Relaxed structures from a DFT study of one Ag atom on free-standing graphene with a six-atom hole (one ring) whose 6 rim atoms each carry one H

They can include metastable forms and reference structures, such as a clean host or a free molecule. Learned potentials proposed many of the starting structures, and made any amorphous part.

A slab (C66H6), relaxed in r2SCAN+rVV10:
72
Lattice="14.7285 0 0 -7.3642 12.7552 0 0 0 14" pbc="T T F"
H 13.153 0.909 6.941
C 4.856 11.309 6.945
H 5.788 11.847 6.926
C 3.684 0.723 7.046
C 6.14 0.708 7.015
C 8.583 0.708 6.985
C 11.039 0.723 6.957
C 4.913 1.422 7.028
C 7.362 1.415 7
C 9.81 1.422 6.973
C 12.221 1.447 6.955
H -0.003 1.817 7.013
C 2.466 2.832 7.036
C 4.909 2.836 7.021
C 7.362 2.839 7
C 9.815 2.836 6.981
C 12.257 2.832 6.975
C -0.002 2.893 7.01
C 3.687 3.547 7.023
C 6.139 3.546 7.008
C 8.584 3.546 6.992
C 11.037 3.546 6.982
C -1.22 3.554 6.993
C 1.215 3.554 7.022
C -1.229 4.968 6.997
C 1.224 4.968 7.012
C 3.682 4.966 7.011
C 6.138 4.959 7.002
C 8.586 4.959 6.995
C 11.042 4.966 6.992
C -2.461 5.674 6.996
C -0.003 5.672 7.004
C 2.455 5.674 7.008
C 4.905 5.67 7.001
C 7.362 5.664 6.997
C 9.818 5.67 6.996
C -2.459 7.086 7.002
C -0.003 7.092 7.002
C 2.454 7.086 6.998
C 4.903 7.082 6.991
C 7.362 7.084 6.995
C 9.82 7.082 7.002
C -3.683 7.79 7.006
C -1.227 7.797 7.003
C 1.221 7.797 6.998
C 3.677 7.79 6.989
C 6.135 7.788 6.987
C 8.588 7.788 7.001
C -3.678 9.21 7.016
C -1.225 9.21 7.007
C 1.22 9.21 6.992
C 3.672 9.209 6.976
C 6.144 9.202 6.977
C 8.579 9.202 7.006
C -4.898 9.924 7.023
C -2.456 9.92 7.018
C -0.003 9.917 7
C 2.45 9.92 6.979
C 4.893 9.924 6.963
C 7.361 9.863 6.989
H 7.362 10.939 6.986
C -4.862 11.309 7.044
C -2.451 11.334 7.026
C -0.003 11.341 7
C 2.446 11.334 6.971
C -3.68 12.033 7.043
C -1.224 12.048 7.015
C 1.219 12.048 6.985
C 3.675 12.033 6.954
H 1.571 0.909 7.074
C 2.503 1.447 7.055
H -5.794 11.847 7.058

A slab (AgC66H6, net moment 1 μB), relaxed in r2SCAN+rVV10:
73
Lattice="14.7285 0 0 -7.3642 12.7552 0 0 0 14" pbc="T T F"
H 0.004 1.83 5.73
C 12.256 2.826 6.037
C 0.001 2.862 6.047
C 3.687 0.713 6.123
C 6.143 0.698 6.111
C 8.587 0.698 6.1
C 11.043 0.712 6.08
H 1.572 0.901 6.12
H 13.158 0.9 6.051
C 2.505 1.437 6.101
C 4.916 1.412 6.104
C 7.365 1.405 6.099
C 9.813 1.412 6.082
C 12.225 1.437 6.053
C 2.474 2.826 6.064
C 4.914 2.827 6.089
C 7.365 2.829 6.092
C 9.816 2.827 6.076
C -1.228 3.546 6.053
C 1.229 3.545 6.066
C 3.693 3.539 6.08
C 6.143 3.537 6.092
C 8.587 3.537 6.089
C 11.037 3.539 6.066
C -1.229 4.954 6.109
C 1.23 4.954 6.115
C 3.688 4.957 6.1
C 6.142 4.95 6.1
C 8.589 4.95 6.1
C 11.043 4.957 6.096
C -2.46 5.663 6.118
C 0.001 5.659 6.129
C 2.461 5.663 6.121
C 4.911 5.662 6.109
C 7.365 5.655 6.11
C 9.82 5.662 6.11
C -2.457 7.075 6.141
C 0.001 7.078 6.146
C 2.458 7.075 6.139
C 4.908 7.073 6.13
C 7.365 7.076 6.134
C 9.822 7.073 6.137
C -3.68 7.78 6.148
C -1.224 7.785 6.15
C 1.226 7.785 6.148
C 3.681 7.78 6.141
C 6.139 7.779 6.142
C 1.223 9.198 6.146
C 3.676 9.2 6.146
C 0.001 9.906 6.144
C 2.453 9.909 6.14
C -2.448 11.324 6.146
C 0.001 11.329 6.13
C 2.449 11.324 6.124
C 4.86 11.3 6.13
H 5.792 11.839 6.127
C -1.221 12.037 6.128
C 1.222 12.037 6.117
C 3.678 12.023 6.11
C 8.591 7.78 6.15
C -3.675 9.2 6.163
C -1.222 9.198 6.151
C 6.148 9.193 6.166
C 8.582 9.193 6.182
C -4.895 9.915 6.183
C -2.452 9.91 6.155
C 4.896 9.915 6.151
C 7.365 9.854 6.196
H 7.364 10.93 6.234
C -4.859 11.301 6.189
H -5.79 11.84 6.22
C -3.677 12.024 6.155
Ag -0.026 1.932 8.27

A slab (AgC66H6, net moment 1 μB), relaxed in r2SCAN+rVV10:
73
Lattice="14.7285 0 0 -7.3642 12.7552 0 0 0 14" pbc="T T F"
H 5.776 11.848 5.729
C 4.882 11.332 6.047
C 6.146 0.721 6.149
C 8.589 0.722 6.109
C 11.041 0.737 6.055
H 13.16 0.919 6.087
C 7.367 1.429 6.124
C 9.814 1.436 6.082
C 12.229 1.459 6.082
C 9.821 2.85 6.095
C 12.265 2.844 6.112
C 7.368 2.851 6.117
C -1.213 3.567 6.147
C 6.145 3.558 6.129
C 8.59 3.559 6.106
C 11.044 3.559 6.106
C -1.221 4.981 6.149
C 6.144 4.97 6.118
C 8.593 4.971 6.109
C 11.05 4.979 6.12
C -2.453 5.687 6.136
C 4.912 5.68 6.126
C 7.369 5.675 6.108
C 9.826 5.683 6.115
C -2.451 7.099 6.144
C 4.911 7.092 6.111
C 7.37 7.095 6.098
C 9.828 7.095 6.121
C -3.674 7.803 6.137
C 3.687 7.801 6.13
C 6.142 7.796 6.085
C 8.596 7.8 6.108
C -3.67 9.222 6.149
C 3.685 9.221 6.119
C 6.15 9.208 6.058
C 8.587 9.214 6.113
C -4.891 9.936 6.147
C 2.46 9.934 6.135
C 4.904 9.927 6.063
C 7.368 9.876 6.085
H 7.367 10.953 6.09
C 2.456 11.351 6.117
C 1.226 12.063 6.128
C 3.676 12.054 6.062
C 3.69 0.735 6.193
C 4.919 1.434 6.164
C 2.509 1.459 6.216
H 0.003 1.828 6.194
C 2.473 2.843 6.194
C 4.915 2.848 6.153
C 0.004 2.905 6.178
C 1.222 3.566 6.186
C 3.693 3.558 6.165
C 1.231 4.98 6.17
C 3.689 4.977 6.15
C 0.005 5.685 6.161
C 2.463 5.686 6.159
C 0.007 7.106 6.16
C 2.462 7.098 6.152
C -1.218 7.81 6.156
C 1.231 7.81 6.159
C -1.216 9.223 6.16
C 1.231 9.224 6.154
C -2.448 9.933 6.161
C 0.006 9.931 6.158
C -4.856 11.322 6.175
C -2.444 11.347 6.169
C 0.005 11.354 6.15
H -5.789 11.859 6.189
C -3.674 12.046 6.184
C -1.217 12.061 6.158
H 1.577 0.921 6.255
Ag 5.693 11.795 8.271

A slab (AgC66H6, net moment 1 μB), relaxed in r2SCAN+rVV10:
73
Lattice="14.7285 0 0 -7.3642 12.7552 0 0 0 14" pbc="T T F"
H 13.158 0.909 5.73
C 12.263 1.423 6.048
C 8.607 0.692 6.14
C 11.057 0.701 6.063
C 9.837 1.404 6.125
H 0.02 1.802 6.112
C 9.841 2.821 6.146
C 12.286 2.828 6.074
C 0.022 2.879 6.108
C -1.197 3.547 6.076
C 1.24 3.54 6.143
C 11.066 3.533 6.131
C -1.205 4.959 6.104
C 1.249 4.955 6.133
C 11.068 4.954 6.146
C -2.436 5.663 6.129
C 0.022 5.66 6.119
C 2.48 5.66 6.143
C -2.435 7.075 6.146
C 0.022 7.08 6.127
C 2.478 7.072 6.132
C 4.929 7.068 6.147
C -1.203 7.785 6.138
C 1.246 7.784 6.126
C 3.702 7.777 6.131
C -1.202 9.197 6.15
C 1.243 9.196 6.121
C 3.697 9.196 6.112
C 0.02 9.904 6.135
C 2.473 9.905 6.104
C 4.918 9.911 6.111
C 0.019 11.326 6.142
C 2.467 11.319 6.088
C 4.881 11.296 6.074
H 5.813 11.836 6.069
C 1.241 12.033 6.12
C 3.694 12.018 6.053
C 3.708 0.71 6.225
C 6.164 0.695 6.183
C 2.526 1.434 6.222
C 4.937 1.408 6.2
C 7.386 1.401 6.168
C 2.49 2.819 6.183
C 4.934 2.822 6.188
C 7.387 2.824 6.175
C 3.711 3.533 6.177
C 6.165 3.532 6.18
C 8.612 3.531 6.168
C 6.163 4.945 6.172
C 8.612 4.945 6.173
C 3.707 4.952 6.158
C 7.388 5.649 6.174
C 4.931 5.656 6.16
C 9.844 5.657 6.167
C 7.387 7.071 6.173
C 9.844 7.069 6.177
C -3.659 7.778 6.17
C 6.16 7.774 6.157
C 8.613 7.775 6.185
C -3.655 9.197 6.189
C 6.168 9.188 6.151
C 8.603 9.189 6.203
C -4.875 9.912 6.22
C -2.432 9.907 6.178
C 7.385 9.851 6.186
H 7.384 10.927 6.199
C -2.429 11.321 6.194
C -3.657 12.02 6.23
C -1.201 12.034 6.174
H 1.593 0.897 6.25
C -4.839 11.297 6.253
H -5.77 11.834 6.298
Ag 13.083 0.93 8.27

A slab (AgC66H6, net moment 1 μB), relaxed in r2SCAN+rVV10:
73
Lattice="14.7285 0 0 -7.3642 12.7552 0 0 0 14" pbc="T T F"
Ag -5.75 11.855 5.73
H 13.147 0.914 7.489
C 11.035 0.726 7.597
C 12.217 1.45 7.558
C 12.253 2.835 7.614
C 4.854 11.311 7.626
H 5.787 11.846 7.575
C 3.671 12.036 7.618
C 8.58 0.712 7.7
C 9.807 1.425 7.656
H -0.002 1.818 7.65
C 9.811 2.839 7.678
C -0.005 2.895 7.682
C 8.581 3.549 7.726
C 11.033 3.549 7.665
C -1.223 3.557 7.652
C -1.234 4.971 7.692
C 1.219 4.972 7.743
C 8.582 4.961 7.749
C 11.037 4.968 7.706
C -2.465 5.677 7.709
C -0.008 5.675 7.72
C 9.814 5.672 7.747
C -2.465 7.089 7.742
C -0.009 7.097 7.728
C 2.448 7.09 7.741
C -1.233 7.801 7.739
C 1.216 7.801 7.73
C 3.672 7.794 7.74
C 1.214 9.214 7.719
C 3.668 9.213 7.712
C -0.009 9.922 7.736
C 2.445 9.924 7.697
C 4.889 9.928 7.701
C -0.008 11.345 7.739
C 2.442 11.338 7.669
C 1.215 12.052 7.699
C 6.138 0.713 7.799
C 4.912 1.427 7.846
C 7.359 1.42 7.75
C 2.461 2.835 7.819
C 4.906 2.841 7.814
C 7.358 2.842 7.754
C 1.211 3.557 7.751
C 3.682 3.55 7.804
C 6.136 3.55 7.78
C 3.677 4.97 7.773
C 6.133 4.962 7.771
C 2.45 5.678 7.757
C 4.9 5.674 7.768
C 7.357 5.666 7.77
C 4.899 7.086 7.756
C 7.357 7.086 7.791
C 9.815 7.083 7.787
C -3.689 7.792 7.78
C 6.13 7.792 7.773
C 8.584 7.788 7.822
C -3.688 9.213 7.82
C -1.233 9.215 7.756
C 6.139 9.206 7.77
C -2.462 9.925 7.8
C 7.356 9.867 7.844
C -2.458 11.342 7.829
C -1.228 12.054 7.788
C 3.686 0.729 7.912
H 1.565 0.914 7.938
C 2.498 1.451 7.896
C 8.575 9.199 7.878
C -4.907 9.918 7.897
H 7.355 10.944 7.872
C -4.882 11.322 7.943
C -3.678 12.045 7.914
H -5.775 11.834 8.27

A slab (AgC66H6, net moment 1 μB), relaxed in r2SCAN+rVV10:
73
Lattice="14.7285 0 0 -7.3642 12.7552 0 0 0 14" pbc="T T F"
H 7.369 10.923 5.729
C 6.139 7.802 6.144
C 8.598 7.802 6.144
C -3.667 9.217 6.119
C 3.676 9.217 6.12
C 6.14 9.21 6.079
C 8.597 9.21 6.08
C -4.886 9.93 6.081
C -2.447 9.929 6.139
C 2.455 9.929 6.14
C 4.895 9.93 6.08
C 7.369 9.893 6.055
C -4.855 11.319 6.11
C 4.864 11.319 6.108
H -5.789 11.856 6.105
H 5.797 11.857 6.098
C 3.691 0.732 6.204
C 6.147 0.719 6.185
C 8.591 0.719 6.186
C 11.047 0.732 6.206
C 4.92 1.432 6.203
C 7.369 1.427 6.193
C 9.818 1.432 6.204
C 4.916 2.847 6.218
C 7.369 2.85 6.205
C 9.822 2.846 6.22
C 3.693 3.556 6.236
C 6.146 3.558 6.21
C 8.591 3.558 6.211
C 11.045 3.556 6.237
C -1.222 4.977 6.243
C 1.231 4.977 6.242
C 3.689 4.976 6.219
C 6.144 4.971 6.203
C 8.594 4.971 6.204
C 11.049 4.976 6.22
C -2.453 5.683 6.215
C 0.005 5.681 6.228
C 2.462 5.683 6.214
C 4.911 5.681 6.198
C 7.369 5.678 6.193
C 9.826 5.681 6.199
C -2.45 7.094 6.18
C 0.005 7.101 6.192
C 2.459 7.094 6.18
C 4.908 7.093 6.167
C 7.369 7.097 6.164
C 9.83 7.093 6.167
C -3.673 7.799 6.152
C -1.219 7.806 6.174
C 1.228 7.806 6.174
C 3.682 7.799 6.152
C -1.217 9.219 6.157
C 1.226 9.219 6.157
C 0.004 9.927 6.159
C -2.444 11.344 6.151
C 2.453 11.344 6.153
C 0.005 11.351 6.164
C -3.674 12.044 6.155
C 3.683 12.043 6.156
C -1.218 12.058 6.168
C 1.226 12.058 6.17
H 1.578 0.915 6.277
H 13.16 0.915 6.286
C 2.509 1.455 6.251
C 12.229 1.455 6.256
C 2.473 2.841 6.265
C 12.265 2.84 6.268
C 0.005 2.902 6.32
C -1.213 3.563 6.285
C 1.222 3.563 6.284
H 0.005 1.827 6.374
Ag 7.364 10.857 8.271

A slab (C66H6), relaxed in r2SCAN+rVV10:
72
Lattice="14.7285 0 0 -7.3642 12.7552 0 0 0 14" pbc="T T F"
C 3.688 0.713 7
C 6.144 0.698 7.002
C 8.587 0.699 6.999
C 11.043 0.713 6.99
H 1.575 0.899 6.982
H 13.156 0.899 6.966
C 2.506 1.437 6.989
C 4.916 1.412 7
C 7.365 1.406 7
C 9.814 1.412 6.995
C 12.224 1.437 6.977
H 0.001 1.808 6.969
C 2.47 2.822 6.986
C 4.912 2.826 6.997
C 7.365 2.829 6.998
C 9.818 2.826 6.993
C 12.26 2.822 6.979
C 0.001 2.884 6.975
C -1.217 3.545 6.978
C 1.219 3.545 6.981
C 3.69 3.537 6.992
C 6.143 3.537 6.998
C 8.587 3.537 6.997
C 11.04 3.537 6.988
C 6.141 4.949 7
C 8.589 4.949 6.999
C -1.226 4.958 6.985
C 1.228 4.959 6.986
C 3.685 4.956 6.994
C 11.045 4.956 6.993
C -2.458 5.664 6.992
C 0.001 5.662 6.988
C 2.459 5.664 6.993
C 4.909 5.661 7
C 7.365 5.654 7.002
C 9.822 5.661 7
C -2.456 7.076 6.999
C 0.001 7.083 6.996
C 2.457 7.076 6.998
C 4.907 7.072 7.004
C 7.365 7.075 7.009
C 9.823 7.072 7.006
C -3.679 7.78 7.006
C -1.223 7.787 7
C 1.225 7.787 6.999
C 3.681 7.78 7.004
C 6.138 7.778 7.01
C 8.592 7.778 7.012
C -3.674 9.2 7.012
C -1.221 9.2 7.004
C 1.223 9.2 7.003
C 3.676 9.2 7.007
C 6.147 9.192 7.017
C 8.583 9.192 7.021
C -4.895 9.915 7.02
C -2.452 9.91 7.009
C 0.001 9.908 7.004
C 2.453 9.91 7.004
C 4.896 9.914 7.013
C 7.365 9.853 7.025
H 7.365 10.929 7.034
C -4.858 11.3 7.021
C -2.448 11.324 7.008
C 0.001 11.331 7.004
C 2.449 11.324 7.002
C 4.86 11.299 7.01
H -5.79 11.838 7.029
H 5.791 11.838 7.015
C -3.677 12.024 7.01
C -1.221 12.038 7.004
C 1.222 12.038 7.001
C 3.678 12.023 7.001
